Relaxed point defects in SrPbO2 (C2/c)

Each is one defect in a periodic cell, named by the atoms that it adds and removes. Nearby atoms may have rearranged, and its site needn't be the most stable one. Unless it was free, the lattice is the bulk crystal's, which may come from another functional.

One O vacancy (O23Pb12Sr12, charge +2), loosely relaxed in r2SCAN:
47
Lattice="-7.5799 3.6694 5.1666 7.7188 -3.6694 4.9776 7.6493 7.3388 -0.0945" pbc="T T T"
Pb -0.679 1.086 1.136
O 1.094 2.811 1.099
Sr 2.959 0.862 1.211
O 8.297 6.693 1.23
O 4.444 2.997 1.328
Sr 6.856 4.415 1.268
Pb 2.792 4.444 1.364
O 3.191 0.616 3.678
Sr 4.812 2.667 3.746
O -0.626 4.314 3.683
O 7.087 4.318 3.718
Sr 8.645 6.475 3.702
O 3.233 8.002 3.709
Pb 4.801 -0.928 3.776
O 6.46 0.613 3.775
Pb 8.729 2.738 3.827
Sr -2.77 2.757 3.806
O 2.606 4.278 3.755
Sr 0.95 6.38 3.774
Pb 0.929 2.746 3.913
O 10.389 4.223 3.874
Pb 4.864 6.507 3.898
O -1.169 0.66 4.01
Pb 6.773 4.565 6.138
Sr 6.726 0.979 6.229
O 5.157 3.032 6.164
Sr 2.909 4.596 6.214
O 1.352 6.711 6.198
O 4.596 6.684 6.237
O 8.947 6.742 6.155
Pb 2.94 8.256 6.24
O 4.579 -0.648 6.323
Pb 2.967 0.917 6.328
O -2.489 3.027 6.254
O 8.419 3.046 6.316
O 0.751 3.062 6.346
Sr 10.422 4.766 6.265
Sr -0.859 0.99 6.42
Pb -0.918 4.58 6.411
O 3.279 4.355 8.63
Sr 4.85 6.326 8.665
Sr 1.171 2.796 8.766
Pb 4.904 2.827 8.814
Pb 8.737 6.435 8.768
O 2.721 0.623 8.905
O -0.501 0.696 8.925
O 6.483 4.391 9.028

One O vacancy (O23Pb12Sr12, charge +1, atomic moments summing to 0.4 μB), loosely relaxed in r2SCAN:
47
Lattice="-7.5799 3.6694 5.1666 7.7188 -3.6694 4.9776 7.6493 7.3388 -0.0945" pbc="T T T"
Sr 2.913 0.95 1.217
O 1.326 3.133 1.18
Sr 6.836 4.409 1.231
O 8.289 6.661 1.222
Pb -1.102 0.718 1.271
O 4.528 3.034 1.316
Pb 2.971 4.613 1.3
O 3.195 0.634 3.657
Pb 1.002 2.779 3.704
O -0.613 4.312 3.691
O 7.069 4.299 3.689
Sr 8.677 6.429 3.673
O 3.234 7.977 3.716
Pb 4.808 -0.916 3.762
O 6.459 0.625 3.795
Sr 4.827 2.685 3.75
Sr -2.791 2.769 3.827
Pb 8.719 2.751 3.818
O 2.653 4.336 3.786
Sr 0.979 6.369 3.763
O -1.174 0.643 3.901
O 10.339 4.283 3.857
Pb 4.849 6.45 3.895
O 8.955 6.729 6.117
Sr 6.758 0.936 6.24
O 5.153 3.022 6.179
Pb 6.767 4.562 6.188
O 1.35 6.697 6.186
Pb 2.944 8.254 6.208
Pb 2.944 0.923 6.334
Sr -0.812 0.986 6.348
O -2.498 3.025 6.266
O 8.42 3.046 6.307
Sr 2.88 4.567 6.269
Sr 10.463 4.748 6.267
O 4.591 6.704 6.281
O 4.572 -0.634 6.359
O 0.764 3.026 6.437
Pb -0.876 4.545 6.409
O 3.289 4.338 8.697
Sr 4.87 6.372 8.71
O -0.583 0.628 8.802
Pb 4.912 2.803 8.818
Pb 8.688 6.453 8.801
O 2.681 0.654 8.924
Sr 1.079 2.746 8.895
O 6.508 4.365 8.954

One Sr vacancy (O24Pb12Sr11, charge -2), loosely relaxed in r2SCAN:
47
Lattice="-7.5799 3.6694 5.1666 7.7188 -3.6694 4.9776 7.6493 7.3388 -0.0945" pbc="T T T"
O 5.094 6.669 1.101
Sr 3.063 0.855 1.186
Sr 6.733 4.502 1.16
O 8.33 6.648 1.248
Pb -0.91 0.851 1.263
O 1.523 2.795 1.27
Pb 2.98 4.47 1.322
O 4.618 3.026 1.473
Pb 1.037 2.73 3.636
Sr -2.628 2.846 3.643
Sr 0.843 6.254 3.61
O 3.198 0.587 3.658
O 6.41 0.612 3.713
O 7.021 4.309 3.667
Sr 8.7 6.373 3.694
O 3.295 8.04 3.701
O -0.557 4.251 3.824
O 2.614 4.309 3.832
O 10.254 4.259 3.831
Pb 4.851 6.445 3.788
Pb 4.839 -0.91 3.944
O -1.146 0.61 3.902
Sr 4.93 2.622 3.912
Pb 8.6 2.759 4.03
O 1.302 6.755 5.987
O -2.453 3.026 6.087
Pb 2.92 8.261 6.133
O 1.253 -0.545 6.239
O 4.97 3.394 6.241
O 4.381 -0.752 6.27
Pb 2.902 0.921 6.323
O 8.459 3.335 6.272
Sr 10.621 4.584 6.259
Sr 2.788 4.677 6.29
Pb 6.736 4.765 6.266
Sr -0.887 1.046 6.362
Pb -0.849 4.548 6.357
O 4.55 6.747 6.356
O 0.779 3.011 6.592
Pb 4.894 2.797 8.491
Pb 8.738 6.459 8.726
O -0.547 0.634 8.822
O 3.26 4.302 8.757
O 6.496 4.333 8.813
Sr 4.824 6.413 8.809
O 2.719 0.647 8.868
Sr 0.967 2.844 9.045

One Pb vacancy (O24Pb11Sr12, charge -2), loosely relaxed in r2SCAN:
47
Lattice="-7.5799 3.6694 5.1666 7.7188 -3.6694 4.9776 7.6493 7.3388 -0.0945" pbc="T T T"
Pb 2.898 4.628 1.13
O 8.637 6.471 1.116
Sr 2.911 0.864 1.174
O 4.511 3.035 1.244
Sr 6.746 4.719 1.169
O 4.77 6.422 1.223
O 1.124 2.935 1.265
O 3.246 0.706 3.606
Pb 1.015 2.735 3.606
O 7.039 4.35 3.576
Pb 4.854 6.431 3.586
Sr 8.578 6.538 3.568
O 3.213 7.99 3.639
Sr -2.707 2.623 3.743
Sr 4.806 2.789 3.713
Pb 8.656 2.824 3.683
O -0.588 4.328 3.708
O 10.266 4.373 3.765
Sr 1.084 6.393 3.805
Pb 4.817 -0.857 3.881
O 6.436 0.688 3.858
O 2.624 4.284 3.917
O -1.218 0.623 3.966
O 1.357 -0.581 6.071
O -2.487 3.039 6.167
O 5.176 3.076 6.153
Sr 10.53 4.661 6.206
O 1.358 6.684 6.244
O 4.605 -0.598 6.312
Sr 6.768 1.016 6.275
O 8.419 3.056 6.345
Pb -0.841 4.531 6.339
Pb 6.757 4.655 6.3
Pb 3.032 8.203 6.346
Sr -0.862 0.934 6.351
Pb 2.9 0.956 6.367
Sr 2.993 4.591 6.373
O 4.639 6.551 6.544
O 0.729 2.996 6.581
O -0.543 0.612 8.743
O 3.288 4.311 8.839
O 2.7 0.677 8.871
Pb 4.922 2.781 8.905
O 6.541 4.338 8.893
Pb 8.705 6.437 8.921
Sr 4.998 6.537 8.943
Sr 0.923 2.631 8.995

One interstitial O atom (O25Pb12Sr12, charge -2), relaxed in r2SCAN:
49
Lattice="-7.5799 3.6694 5.1666 7.7188 -3.6694 4.9776 7.6493 7.3388 -0.0945" pbc="T T T"
O 4.974 6.637 1.026
Pb 2.957 4.6 1.12
Sr 6.778 4.626 1.143
Pb -0.872 0.844 1.181
O 4.689 3.194 1.203
O 8.534 6.529 1.21
Sr 3.104 0.69 1.371
O 1.744 2.732 1.385
O 5.943 1.115 3.429
O -0.62 4.373 3.368
Pb 0.966 2.777 3.576
O 7.026 4.367 3.602
O 3.253 7.987 3.607
Sr -2.706 2.699 3.731
Pb 8.57 2.784 3.729
Sr 4.651 3.049 3.698
O 10.236 4.263 3.716
Sr 1.007 6.344 3.73
Sr 8.566 6.466 3.723
Pb 5.005 -0.856 3.887
O 3.002 0.686 3.853
Pb 4.811 6.447 3.867
O 2.498 4.348 4
O 6.434 7.896 4.068
O 6.938 -0.86 4.973
Sr 6.609 1.167 6.052
O -2.361 3.022 6.108
Pb 2.872 0.92 6.169
O 8.378 3.107 6.236
O 5.047 3.181 6.158
Sr 10.616 4.593 6.159
O 8.937 6.691 6.15
O 1.326 6.755 6.199
O 4.446 -0.648 6.279
Pb 6.736 4.674 6.313
Pb -0.856 4.606 6.433
Sr 2.819 4.572 6.411
O 4.53 6.579 6.38
Pb 2.967 8.237 6.42
Sr -0.813 1.033 6.49
O 0.72 3.06 6.77
O 6.557 4.262 8.825
Pb 8.876 6.271 8.831
Sr 4.929 6.365 8.798
O -0.539 0.318 8.899
Pb 4.97 2.709 8.89
O 3.312 4.298 8.877
Sr 1.361 2.509 9.043
O 2.818 0.465 9.082

One interstitial O atom (O25Pb12Sr12, charge -1, atomic moments summing to 0.9 μB), loosely relaxed in r2SCAN:
49
Lattice="-7.5799 3.6694 5.1666 7.7188 -3.6694 4.9776 7.6493 7.3388 -0.0945" pbc="T T T"
O 5.035 6.7 1.028
Pb -0.869 0.742 1.118
Pb 2.986 4.583 1.146
Sr 6.8 4.566 1.135
O 4.7 3.162 1.23
O 8.463 6.614 1.238
Sr 3.074 0.738 1.33
O 1.731 2.804 1.361
O -0.611 4.376 3.442
O 6.08 1.022 3.561
Pb 0.978 2.795 3.576
O 7.04 4.348 3.597
O 3.246 7.99 3.607
Sr -2.723 2.719 3.739
Pb 8.593 2.772 3.748
Sr 4.705 2.981 3.718
O 10.257 4.266 3.71
Sr 1.027 6.344 3.734
Sr 8.576 6.449 3.737
O 3.043 0.662 3.818
Pb 4.93 -0.85 3.919
Pb 4.818 6.465 3.858
O -1.193 0.608 4.039
O 2.551 4.343 3.972
O 6.906 -0.962 5.151
Sr 6.625 1.158 6.114
O -2.405 3.024 6.138
Pb 2.876 0.928 6.173
O 8.383 3.108 6.244
O 5.051 3.159 6.178
Sr 10.61 4.605 6.16
O 1.329 6.736 6.193
O 8.919 6.703 6.174
O 4.42 -0.641 6.306
Pb 6.736 4.644 6.308
Sr 2.819 4.571 6.394
O 4.543 6.668 6.352
Pb 2.949 8.238 6.395
Sr -0.854 1.038 6.455
Pb -0.857 4.578 6.46
O 0.721 3.031 6.728
Pb 8.857 6.309 8.706
O 6.557 4.266 8.821
Sr 4.904 6.35 8.764
O 7.08 7.666 8.775
Pb 4.955 2.724 8.876
O 3.307 4.292 8.865
O 2.764 0.523 9.041
Sr 1.312 2.571 9.04

One interstitial Sr atom (O24Pb12Sr13, charge +2), loosely relaxed in r2SCAN:
49
Lattice="-7.5799 3.6694 5.1666 7.7188 -3.6694 4.9776 7.6493 7.3388 -0.0945" pbc="T T T"
Sr 2.643 1.024 1.169
O 4.406 3.009 1.244
Pb 2.82 4.585 1.156
Sr 6.739 4.517 1.258
O 5.081 6.502 1.27
O 8.364 6.446 1.478
Pb -0.905 0.496 1.949
Pb 4.453 -0.867 3.196
O 2.977 0.645 3.601
O 6.137 0.738 3.666
Pb 8.71 2.722 3.713
Sr 4.735 2.813 3.711
O 7.03 4.224 3.718
O -0.64 4.44 3.667
Sr -2.814 2.843 3.814
Sr 1.029 6.455 3.827
O 3.277 7.976 3.775
O 10.331 4.224 3.86
O 2.565 4.322 3.87
Sr 8.716 6.181 3.884
Pb 0.924 2.864 3.956
Pb 4.725 6.28 3.977
O 6.539 7.613 4.019
Sr 6.738 -1.167 4.923
O 8.889 -0.622 5.719
Pb 3.134 0.79 6.136
O -2.567 3.2 6.203
O 5.155 3.2 6.16
Pb 6.799 4.709 6.239
Pb 2.894 8.273 6.238
O 4.742 -0.724 6.295
Sr 6.774 1.408 6.324
O 0.714 3.113 6.326
Sr 10.723 4.504 6.28
Sr 3.044 4.727 6.304
O 1.36 6.688 6.285
O 9.145 6.653 6.261
Sr -0.87 0.997 6.368
O 8.44 3.169 6.378
Pb -0.902 4.714 6.43
O 4.598 6.761 6.404
Sr 1.72 2.675 8.484
Pb 8.778 6.413 8.644
O -0.433 0.687 8.712
O 3.417 4.428 8.73
O 2.824 0.566 8.891
Pb 5.021 2.835 8.914
O 6.614 4.343 8.943
Sr 5 6.439 8.859

One interstitial Pb atom (O24Pb13Sr12, charge +4), loosely relaxed in r2SCAN:
49
Lattice="-7.5799 3.6694 5.1666 7.7188 -3.6694 4.9776 7.6493 7.3388 -0.0945" pbc="T T T"
Pb 0.5 0.88 0.372
O 1.268 2.837 0.989
O 4.745 6.595 1.096
Sr 6.688 4.615 1.156
Pb 2.965 4.579 1.309
O 8.44 6.438 1.302
O 4.629 3.135 1.388
Sr 3.352 1.097 1.477
Pb -1.85 1.033 1.809
Pb 8.662 2.79 3.543
O 3.179 8.031 3.539
O 7.052 4.338 3.644
O 10.258 4.382 3.603
Pb 5.06 -0.946 3.662
O 2.652 4.308 3.737
Sr 8.631 6.396 3.698
Sr 5.039 2.775 3.8
O -0.589 4.284 3.799
Sr 1.007 6.411 3.775
O 3.39 0.608 3.87
O 6.594 0.636 3.855
O -1.398 0.785 3.906
Pb 1.034 2.743 3.856
Pb 4.664 6.421 4.011
Sr -3.065 2.89 4.093
Sr 10.395 4.437 6.046
Pb 3.11 0.877 6.127
O 1.402 -0.602 6.188
O 5.188 2.979 6.238
O 0.92 3.065 6.224
Pb 6.791 4.533 6.186
Pb -0.73 4.649 6.205
Sr 3.046 4.669 6.198
O 1.348 6.718 6.223
Sr 6.872 0.915 6.3
Sr -0.831 0.996 6.309
O 8.403 2.973 6.294
O 4.629 6.778 6.31
Pb 2.883 8.344 6.388
O -2.383 3.085 6.454
O 4.667 -0.813 6.59
Pb 8.807 6.136 8.295
Sr 1.296 3.141 8.617
O 3.39 4.408 8.619
O -0.416 0.538 8.679
Pb 4.952 2.83 8.701
Sr 4.926 6.401 8.727
O 6.581 4.323 8.841
O 2.445 0.587 9.33

One interstitial Pb atom (O24Pb13Sr12, charge +2), loosely relaxed in r2SCAN:
49
Lattice="-7.5799 3.6694 5.1666 7.7188 -3.6694 4.9776 7.6493 7.3388 -0.0945" pbc="T T T"
Sr 6.711 4.753 1.018
O 5.083 6.702 1.036
O 4.536 3.063 1.282
O 1.267 3.186 1.307
O 8.202 6.953 1.32
Sr 3.147 0.937 1.381
Pb 2.995 4.669 1.432
Pb -1.33 0.95 1.94
O 7.05 4.493 3.446
Pb 8.639 3.043 3.478
Pb 1.054 2.723 3.647
O 10.324 4.484 3.597
O 3.344 7.939 3.564
Sr 5.004 2.817 3.729
Sr 8.667 6.448 3.714
Pb 5.011 -0.86 3.849
Sr 8.744 0.049 3.778
O 3.332 0.6 3.792
O -0.591 4.232 3.845
O 2.651 4.263 3.819
Sr 1.014 6.301 3.786
O 6.448 0.821 3.965
Sr -2.941 2.771 3.958
O 6.441 7.832 4.035
Pb 4.788 6.319 4.066
O -5.15 3.822 4.181
Sr 10.69 4.428 6.05
O 9.146 6.563 6.113
Pb 3.021 0.907 6.185
O 5.092 2.979 6.19
Pb -0.802 4.63 6.223
O 1.312 6.806 6.188
O 8.401 3.018 6.317
Sr 2.985 4.535 6.252
O 4.454 6.739 6.316
Pb 2.931 8.356 6.273
O 4.618 -0.616 6.42
Sr 6.708 0.993 6.396
Sr -0.744 1.099 6.419
O -2.435 3.079 6.379
Pb 6.721 4.495 6.35
O 0.813 3.134 6.609
Pb 8.904 5.795 8.211
O 7.093 7.144 8.349
O 3.412 4.425 8.692
Sr 4.849 6.405 8.718
O 6.525 4.089 8.784
Pb 4.807 2.736 8.868
Pb 0.607 0.991 9.825

One interstitial Pb atom (O24Pb13Sr12, charge +3, atomic moments summing to 0.9 μB), loosely relaxed in r2SCAN:
49
Lattice="-7.5799 3.6694 5.1666 7.7188 -3.6694 4.9776 7.6493 7.3388 -0.0945" pbc="T T T"
Pb 0.459 0.836 0.368
O 4.801 6.566 1.046
O 1.338 2.972 1.073
Sr 6.67 4.609 1.14
Pb 2.98 4.619 1.324
O 8.448 6.338 1.282
Sr 3.314 1.134 1.438
O 4.622 3.135 1.399
Pb -1.909 1.056 1.87
Pb 8.662 2.792 3.536
O 3.289 8.01 3.487
O 7.049 4.316 3.636
O 10.25 4.396 3.583
Pb 5.04 -0.912 3.678
Sr 8.594 6.415 3.68
O 3.386 0.624 3.824
Pb 1.037 2.759 3.831
Sr 5.022 2.776 3.804
O -0.576 4.308 3.808
O 2.655 4.31 3.785
Sr 1.036 6.415 3.77
O 6.591 0.653 3.869
O -1.306 0.674 3.967
Pb 4.72 6.38 4.031
Sr -3.088 2.891 4.089
Sr 10.411 4.445 6.021
Pb 3.065 0.933 6.109
O 1.398 -0.595 6.16
O 5.192 2.987 6.248
Pb 6.797 4.534 6.195
Pb -0.737 4.658 6.214
Sr 3.025 4.663 6.223
O 1.356 6.712 6.213
Sr 6.869 0.907 6.311
Sr -0.827 1.028 6.327
O 8.415 2.978 6.287
O 0.873 3.084 6.287
O 4.613 6.734 6.308
Pb 2.877 8.349 6.382
O -2.401 3.104 6.452
O 4.611 -0.646 6.592
Pb 8.816 6.137 8.258
O -0.465 0.363 8.625
O 3.39 4.393 8.641
Pb 4.947 2.808 8.697
Sr 1.299 3.139 8.694
Sr 4.949 6.387 8.715
O 6.584 4.283 8.823
O 2.455 0.567 9.273

One interstitial Pb atom (O24Pb13Sr12, charge +1, atomic moments summing to 0.6 μB), loosely relaxed in r2SCAN:
49
Lattice="-7.5799 3.6694 5.1666 7.7188 -3.6694 4.9776 7.6493 7.3388 -0.0945" pbc="T T T"
Sr 6.719 4.786 0.995
O 5.045 6.664 1.007
Sr 3.068 0.912 1.321
O 4.504 3.058 1.292
O 1.254 3.187 1.339
O 8.244 6.992 1.312
Pb 2.992 4.672 1.473
Pb -1.371 0.953 1.877
Pb 8.625 3.063 3.438
O 7.051 4.506 3.422
O 10.328 4.482 3.606
O 3.366 7.908 3.573
Pb 1.034 2.729 3.654
Sr 4.969 2.805 3.727
Sr 8.679 6.473 3.728
Sr 8.76 0.096 3.819
O 3.29 0.653 3.781
O -0.604 4.265 3.84
O 2.653 4.26 3.823
Sr 1.005 6.3 3.793
Pb 4.966 -0.833 3.853
O 6.437 0.843 3.952
Sr -2.869 2.734 3.952
O -5.05 3.714 4.143
Pb 4.863 6.317 4.076
O 6.532 7.754 4.14
Sr 10.681 4.411 6.059
O 9.163 6.527 6.139
O 5.072 2.968 6.208
Sr 2.976 4.551 6.244
Pb -0.84 4.664 6.242
O 1.305 6.845 6.175
Pb 3.002 0.901 6.267
O 8.399 2.983 6.313
O -2.425 3.086 6.349
O 4.452 6.732 6.318
Pb 2.95 8.361 6.259
O 4.626 -0.601 6.378
Sr 6.705 0.985 6.387
Pb 6.748 4.485 6.373
Sr -0.701 1.126 6.451
O 0.815 3.216 6.624
Pb 8.972 5.807 8.287
O 7.08 7.055 8.316
O 3.422 4.429 8.665
Sr 4.831 6.406 8.706
O 6.52 4.049 8.783
Pb 4.796 2.728 8.858
Pb 0.508 1.036 9.755

O in place of one Sr atom (O25Pb12Sr11, charge +2), loosely relaxed in r2SCAN:
48
Lattice="-7.5799 3.6694 5.1666 7.7188 -3.6694 4.9776 7.6493 7.3388 -0.0945" pbc="T T T"
O 5.1 6.65 1.005
Pb -0.92 0.806 1.238
Sr 2.968 0.777 1.154
O 5.214 2.474 1.237
O 1.567 2.845 1.249
Sr 6.731 4.598 1.2
Pb 2.828 4.652 1.233
O 8.374 6.647 1.255
O 6.578 0.792 3.452
Pb 1.014 2.782 3.523
O 3.158 0.711 3.656
Sr -2.709 2.686 3.676
Pb 8.814 2.833 3.678
O 7.161 4.133 3.746
O 10.378 4.338 3.685
O 2.479 4.402 3.743
Sr 0.99 6.408 3.735
Sr 8.717 6.475 3.71
O 3.239 7.849 3.705
O 6.488 7.91 3.782
Sr 4.934 2.635 3.855
Pb 4.881 6.354 3.87
Pb 4.816 -0.796 3.974
O -0.848 4.655 4.17
O 8.917 2.774 6.055
O 4.81 3.63 6.134
O -2.542 2.918 6.158
Pb 7.015 4.408 6.244
Sr 10.739 4.518 6.207
O 8.887 6.685 6.174
Pb 2.997 8.234 6.231
O 4.372 -0.728 6.273
Sr -0.861 0.939 6.33
O 5.679 2.412 6.314
Sr 2.646 4.588 6.264
O 4.636 6.707 6.273
Pb 2.886 0.905 6.439
Pb -1.034 4.436 6.404
O 0.633 3.11 6.469
O 1.203 6.626 6.457
Sr 4.97 6.356 8.715
Pb 8.731 6.408 8.719
O -0.562 0.594 8.788
O 2.761 0.558 8.84
Pb 5.161 2.557 8.796
O 6.579 4.247 8.849
O 2.506 4.82 8.809
Sr 0.897 2.778 9.034

O in place of one Sr atom (O25Pb12Sr11, charge -2), relaxed in r2SCAN:
48
Lattice="-7.5799 3.6694 5.1666 7.7188 -3.6694 4.9776 7.6493 7.3388 -0.0945" pbc="T T T"
O 5.075 6.642 1.012
Sr 3.107 0.775 1.108
Sr 6.743 4.477 1.102
Pb -0.937 0.807 1.199
O 1.648 2.707 1.216
Pb 3.032 4.462 1.213
O 8.309 6.619 1.207
O 4.658 3.03 1.417
O -0.489 4.192 2.684
Pb 1.101 2.662 3.453
Sr 0.86 6.261 3.517
O 3.136 0.621 3.592
Sr -2.545 2.874 3.578
O 7.005 4.304 3.622
Sr 8.668 6.36 3.651
O 3.3 8.057 3.661
O 6.342 0.593 3.759
O 2.589 4.259 3.798
O 10.238 4.26 3.787
Pb 4.839 6.444 3.799
Pb 4.755 -0.929 3.94
O -1.157 0.604 3.869
Sr 4.874 2.674 3.885
Pb 8.587 2.761 4.014
O -0.697 4.506 4.156
O 1.302 6.758 5.914
O -2.42 3.021 6.098
Pb 2.891 8.278 6.076
O 4.322 -0.746 6.237
O 1.232 -0.521 6.209
O 8.463 3.4 6.204
O 4.932 3.454 6.197
Sr 10.649 4.551 6.223
Pb 6.714 4.801 6.22
Pb 2.865 0.958 6.343
Sr -0.869 1.07 6.32
Sr 2.706 4.66 6.269
O 4.535 6.769 6.28
Pb -0.869 4.55 6.604
O 0.764 3.013 6.675
Pb 4.892 2.801 8.426
Pb 8.725 6.429 8.633
O 6.495 4.345 8.731
Sr 4.814 6.42 8.726
O -0.567 0.611 8.784
O 2.703 0.635 8.802
O 3.257 4.322 8.759
Sr 0.951 2.8 9.078

O in place of one Sr atom (O25Pb12Sr11, charge +1, atomic moments summing to 0.9 μB), loosely relaxed in r2SCAN:
48
Lattice="-7.5799 3.6694 5.1666 7.7188 -3.6694 4.9776 7.6493 7.3388 -0.0945" pbc="T T T"
O 5.104 6.648 0.998
Pb -0.936 0.831 1.219
Sr 2.955 0.776 1.159
O 5.219 2.454 1.241
Pb 2.865 4.631 1.229
Sr 6.735 4.577 1.199
O 8.357 6.666 1.231
O 1.562 2.843 1.265
O 6.465 0.694 3.43
Pb 1.012 2.814 3.552
O 3.13 0.722 3.65
Sr -2.718 2.677 3.659
Pb 8.781 2.766 3.693
O 10.357 4.333 3.697
Sr 8.694 6.464 3.686
O 3.253 7.917 3.698
O 7.071 4.29 3.753
O 2.51 4.38 3.81
Sr 0.991 6.404 3.757
Pb 4.758 -0.847 3.941
O -1.153 0.582 3.889
Sr 4.937 2.649 3.851
Pb 4.876 6.375 3.873
O -0.844 4.634 4.182
O -2.55 2.918 6.14
O 4.821 3.617 6.131
O 8.959 2.772 6.207
Pb 7.065 4.374 6.219
Sr 10.744 4.518 6.194
O 8.87 6.706 6.158
Pb 2.973 8.244 6.226
O 4.364 -0.718 6.265
Sr -0.882 0.937 6.347
O 5.709 2.404 6.277
Sr 2.667 4.598 6.306
O 1.241 6.664 6.285
O 4.633 6.71 6.277
Pb 2.884 0.912 6.427
Pb -1.042 4.424 6.392
O 0.644 3.119 6.502
Sr 4.938 6.332 8.711
Pb 8.729 6.41 8.706
O -0.549 0.617 8.795
O 2.75 0.571 8.842
Pb 5.144 2.581 8.772
O 6.55 4.256 8.868
O 2.762 4.69 8.852
Sr 0.921 2.818 9.042

O in place of one Pb atom (O25Pb11Sr12, charge -2), loosely relaxed in r2SCAN:
48
Lattice="-7.5799 3.6694 5.1666 7.7188 -3.6694 4.9776 7.6493 7.3388 -0.0945" pbc="T T T"
Pb 2.838 4.669 1.141
Sr 6.808 4.866 1.139
Sr 2.803 0.912 1.194
O 4.459 3.059 1.218
O 4.756 6.481 1.217
O 8.005 7.165 1.176
O 1.062 3.042 1.271
O 9.102 6.14 1.302
O 7.043 4.435 3.532
Pb 4.823 6.434 3.537
O 3.168 0.764 3.644
Pb 0.959 2.765 3.588
Sr 8.518 6.594 3.648
O 3.154 7.994 3.638
Sr 4.799 2.824 3.668
Pb 8.621 2.858 3.705
O -0.645 4.36 3.746
Pb 4.761 -0.808 3.83
Sr -2.799 2.656 3.769
O 10.299 4.316 3.802
Sr 1.056 6.415 3.79
O 6.379 0.721 3.881
O 2.583 4.285 3.886
O -1.318 0.662 3.997
O 5.138 3.078 6.105
O 1.307 -0.549 6.211
O -2.536 3.122 6.182
Sr 10.537 4.651 6.203
O 1.402 6.616 6.211
O 4.54 -0.574 6.335
Sr -0.895 1.074 6.315
Sr 6.703 1.052 6.295
O 8.392 3.058 6.326
Pb -0.872 4.612 6.291
Pb 6.675 4.674 6.31
Pb 3.14 8.032 6.308
Pb 2.906 1.005 6.361
Sr 2.933 4.529 6.363
O 4.67 6.377 6.545
O 0.689 3.061 6.577
O -0.638 0.701 8.645
Pb 8.618 6.554 8.696
O 2.621 0.736 8.87
O 3.206 4.31 8.853
O 6.498 4.361 8.895
Sr 4.949 6.547 8.946
Sr 0.855 2.709 9.005
Pb 4.865 2.811 8.968

Sr in place of one O atom (O23Pb12Sr13, charge +4), loosely relaxed in r2SCAN:
48
Lattice="-7.5799 3.6694 5.1666 7.7188 -3.6694 4.9776 7.6493 7.3388 -0.0945" pbc="T T T"
Sr 3.018 1.014 1.084
O 1.344 2.991 1.093
O 4.582 3.054 1.258
Sr 6.907 4.364 1.297
Pb 2.929 4.546 1.289
O 8.376 6.795 1.302
Pb -0.267 1.34 1.829
Pb 4.824 -0.731 3.351
O 3.223 0.74 3.491
O 6.495 0.693 3.679
Sr 4.815 2.7 3.7
O -0.582 4.167 3.697
O 7.174 4.256 3.743
Sr 8.928 6.306 3.709
O 2.677 4.297 3.793
Sr 0.876 6.227 3.79
Pb 4.885 6.398 3.78
O 3.234 7.903 3.768
O -1.183 0.628 3.909
Sr -2.777 2.711 3.875
Pb 8.83 2.691 3.915
Pb 1.129 2.744 4.022
O 10.426 4.213 4.314
Sr 12.531 4.45 5.316
Pb 6.715 4.45 6.045
O 4.602 6.563 6.037
O 5.105 2.993 6.126
Pb 2.969 8.166 6.067
O 1.197 -0.459 6.165
Sr 6.647 0.917 6.223
Sr 2.925 4.508 6.242
O 1.401 6.653 6.193
O 8.292 2.87 6.327
O 0.803 3.016 6.334
O -2.46 3.137 6.26
Pb -0.793 4.637 6.311
Sr -0.824 0.9 6.361
Pb 2.957 0.861 6.449
O 4.468 -0.859 6.474
Sr 9.839 4.822 6.663
Sr 4.991 5.932 8.346
O 3.299 4.188 8.679
Sr 1.114 2.837 8.813
O 6.719 7.78 8.839
O 2.501 0.667 8.857
Pb 4.928 2.668 8.896
O 6.533 4.192 9.028
Pb 8.511 6.511 9.077

Sr in place of one O atom (O23Pb12Sr13, charge +3, atomic moments summing to 0.5 μB), loosely relaxed in r2SCAN:
48
Lattice="-7.5799 3.6694 5.1666 7.7188 -3.6694 4.9776 7.6493 7.3388 -0.0945" pbc="T T T"
Sr 2.929 1.068 1.087
O 1.255 3.023 1.101
O 4.561 3.073 1.239
Sr 6.897 4.407 1.278
Pb 2.897 4.569 1.278
O 8.516 6.724 1.324
Pb -0.412 1.074 1.883
Pb 4.825 -0.636 3.243
O 3.216 0.796 3.491
O 6.494 0.745 3.67
Sr 4.825 2.745 3.687
O -0.597 4.188 3.707
O 7.156 4.244 3.727
Pb 4.915 6.369 3.736
O 2.679 4.315 3.763
Sr 0.899 6.231 3.796
Sr 8.932 6.314 3.762
O 3.263 7.902 3.798
Sr -2.765 2.675 3.874
Pb 8.802 2.693 3.88
O -1.079 0.557 4.028
Pb 1.117 2.726 3.95
O 10.346 4.262 4.284
Sr 12.474 4.588 5.139
Pb 6.708 4.449 6.045
O 5.111 2.973 6.124
Pb 3.007 8.149 6.113
O 1.216 -0.5 6.241
Sr 6.683 0.871 6.224
O -2.499 3.23 6.201
Sr 2.938 4.516 6.23
Pb -0.762 4.665 6.244
O 4.604 6.573 6.186
O 1.398 6.652 6.209
O 8.291 2.866 6.33
Sr -0.82 0.877 6.415
O 0.772 3.026 6.357
O 4.474 -0.816 6.477
Pb 2.956 0.879 6.458
Sr 9.879 4.761 6.672
Sr 5.024 5.875 8.445
O 3.301 4.159 8.653
Sr 1.077 2.841 8.821
O -0.864 0.475 8.932
O 2.51 0.681 8.857
Pb 4.92 2.627 8.888
O 6.562 4.126 9.008
Pb 8.555 6.504 9.057
